Relaxed crystal structures

Mg2Co12P7 (P-6), relaxed in r2SCAN:
{"group": "P-6", "cell": {"a": 8.862, "c": 3.467}, "sites": [["Mg", "1a", 0, 0, 0], ["Mg", "1d", "1/3", "2/3", 0.5], ["Co", "3j", 0.1041, 0.396, 0], ["Co", "3j", 0.3924, 0.215, 0], ["Co", "3k", 0.0503, 0.7734, 0.5], ["Co", "3k", 0.5339, 0.0991, 0.5], ["P", "1e", "2/3", "1/3", 0], ["P", "3j", 0.079, 0.6271, 0], ["P", "3k", 0.2589, 0.0423, 0.5]]}

FeCo2P (I-4), relaxed in r2SCAN:
{"group": "I-4", "cell": {"a": 8.901, "c": 4.429}, "sites": [["Fe", "8g", 0.079, 0.1106, 0.2309], ["Co", "8g", 0.3613, 0.0405, 0.964], ["Co", "8g", 0.1548, 0.2147, 0.7403], ["P", "8g", 0.3042, 0.0609, 0.4781]]}

Mn4Co4SiP3 (Pm), relaxed in r2SCAN:
{"group": "Pm", "cell": {"a": 5.924, "b": 3.485, "c": 6.666, "beta": 90.18}, "sites": [["Mn", "1a", 0.025, 0, 0.671], ["Mn", "1b", 0.4755, 0.5, 0.1728], ["Mn", "1b", 0.9739, 0.5, 0.3312], ["Mn", "1a", 0.526, 0, 0.8293], ["Co", "1a", 0.1519, 0, 0.0657], ["Co", "1b", 0.3539, 0.5, 0.5667], ["Co", "1b", 0.8604, 0.5, 0.9297], ["Co", "1a", 0.6418, 0, 0.4431], ["Si", "1a", 0.7723, 0, 0.1265], ["P", "1b", 0.7279, 0.5, 0.6258], ["P", "1b", 0.2302, 0.5, 0.8767], ["P", "1a", 0.2715, 0, 0.376]]}

Mn4Co4BP3 (Pm), relaxed in r2SCAN:
{"group": "Pm", "cell": {"a": 5.805, "b": 3.421, "c": 6.58, "beta": 90.02}, "sites": [["Mn", "1a", 0.025, 0, 0.669], ["Mn", "1b", 0.4981, 0.5, 0.1715], ["Mn", "1b", 0.9633, 0.5, 0.3175], ["Mn", "1a", 0.5399, 0, 0.8352], ["Co", "1a", 0.1408, 0, 0.0651], ["Co", "1b", 0.3568, 0.5, 0.5662], ["Co", "1b", 0.8464, 0.5, 0.9469], ["Co", "1a", 0.6503, 0, 0.4256], ["B", "1a", 0.7862, 0, 0.1279], ["P", "1b", 0.7323, 0.5, 0.625], ["P", "1b", 0.2299, 0.5, 0.8778], ["P", "1a", 0.2701, 0, 0.3726]]}

Mn4Co4BP3 (Pmn21), relaxed in r2SCAN:
{"group": "Pmn2_1", "cell": {"a": 6.849, "b": 6.574, "c": 5.802}, "sites": [["Mn", "2a", 0, 0.4197, 0.022], ["Mn", "2a", 0, 0.5848, 0.527], ["Mn", "4b", 0.2539, 0.9274, 0.4718], ["Co", "2a", 0, 0.8178, 0.1365], ["Co", "2a", 0, 0.1774, 0.6463], ["Co", "4b", 0.2398, 0.6912, 0.8437], ["B", "2a", 0, 0.8796, 0.7784], ["P", "2a", 0, 0.1261, 0.2702], ["P", "4b", 0.2503, 0.3741, 0.7231]]}

Mn6Co6BP5 (P21/m), relaxed in r2SCAN:
{"group": "P2_1/m", "cell": {"a": 5.843, "b": 10.308, "c": 6.592, "beta": 89.97}, "sites": [["Mn", "2e", 0.024, 0.25, 0.6705], ["Mn", "4f", 0.0324, 0.589, 0.6758], ["Mn", "2e", 0.5345, 0.25, 0.8332], ["Mn", "4f", 0.5164, 0.5876, 0.8303], ["Co", "2e", 0.1394, 0.25, 0.0682], ["Co", "4f", 0.1506, 0.5888, 0.0574], ["Co", "2e", 0.6467, 0.25, 0.4255], ["Co", "4f", 0.6452, 0.5825, 0.4341], ["B", "2e", 0.7836, 0.25, 0.1285], ["P", "4f", 0.7727, 0.5847, 0.123], ["P", "2e", 0.2699, 0.25, 0.376], ["P", "4f", 0.269, 0.5837, 0.3734]]}

MnCo2P (I-4), relaxed in r2SCAN:
{"group": "I-4", "cell": {"a": 8.885, "c": 4.598}, "sites": [["Mn", "8g", 0.0861, 0.1259, 0.2281], ["Co", "8g", 0.3633, 0.0471, 0.9558], ["Co", "8g", 0.148, 0.2149, 0.7378], ["P", "8g", 0.3088, 0.068, 0.4832]]}

Mn6Co6BP5 (Pm), relaxed in r2SCAN:
{"group": "Pm", "cell": {"a": 5.849, "b": 10.3, "c": 6.594, "beta": 90}, "sites": [["Mn", "1a", 0.275, 0, 0.669], ["Mn", "2c", 0.2765, 0.335, 0.6689], ["Mn", "1a", 0.779, 0, 0.8306], ["Mn", "2c", 0.7886, 0.3351, 0.8337], ["Mn", "1b", 0.7487, 0.5, 0.1695], ["Mn", "2c", 0.7365, 0.1713, 0.1691], ["Mn", "1b", 0.213, 0.5, 0.3171], ["Mn", "2c", 0.2185, 0.1748, 0.3235], ["Co", "1a", 0.3953, 0, 0.0635], ["Co", "2c", 0.3916, 0.3344, 0.0657], ["Co", "1a", 0.8961, 0, 0.4334], ["Co", "2c", 0.8996, 0.3342, 0.4252], ["Co", "1b", 0.6074, 0.5, 0.566], ["Co", "2c", 0.608, 0.167, 0.5646], ["Co", "1b", 0.0976, 0.5, 0.9463], ["Co", "2c", 0.1018, 0.1738, 0.9412], ["B", "2c", 0.0361, 0.3351, 0.127], ["P", "1a", 0.0246, 0, 0.1236], ["P", "1b", 0.9828, 0.5, 0.6246], ["P", "2c", 0.982, 0.1682, 0.6249], ["P", "1b", 0.4811, 0.5, 0.8781], ["P", "2c", 0.4808, 0.1687, 0.8753], ["P", "1a", 0.5189, 0, 0.373], ["P", "2c", 0.5217, 0.3349, 0.373]]}

Mn6Co6BP5 (P-62m), relaxed in r2SCAN:
{"group": "P-62m", "cell": {"a": 5.791, "c": 6.804}, "sites": [["Mn", "3f", 0.6029, 0, 0], ["Mn", "3g", 0.5861, 0, 0.5], ["Co", "6i", 0.2473, 0, 0.2434], ["B", "1a", 0, 0, 0], ["P", "1b", 0, 0, 0.5], ["P", "4h", "1/3", "2/3", 0.2457]]}
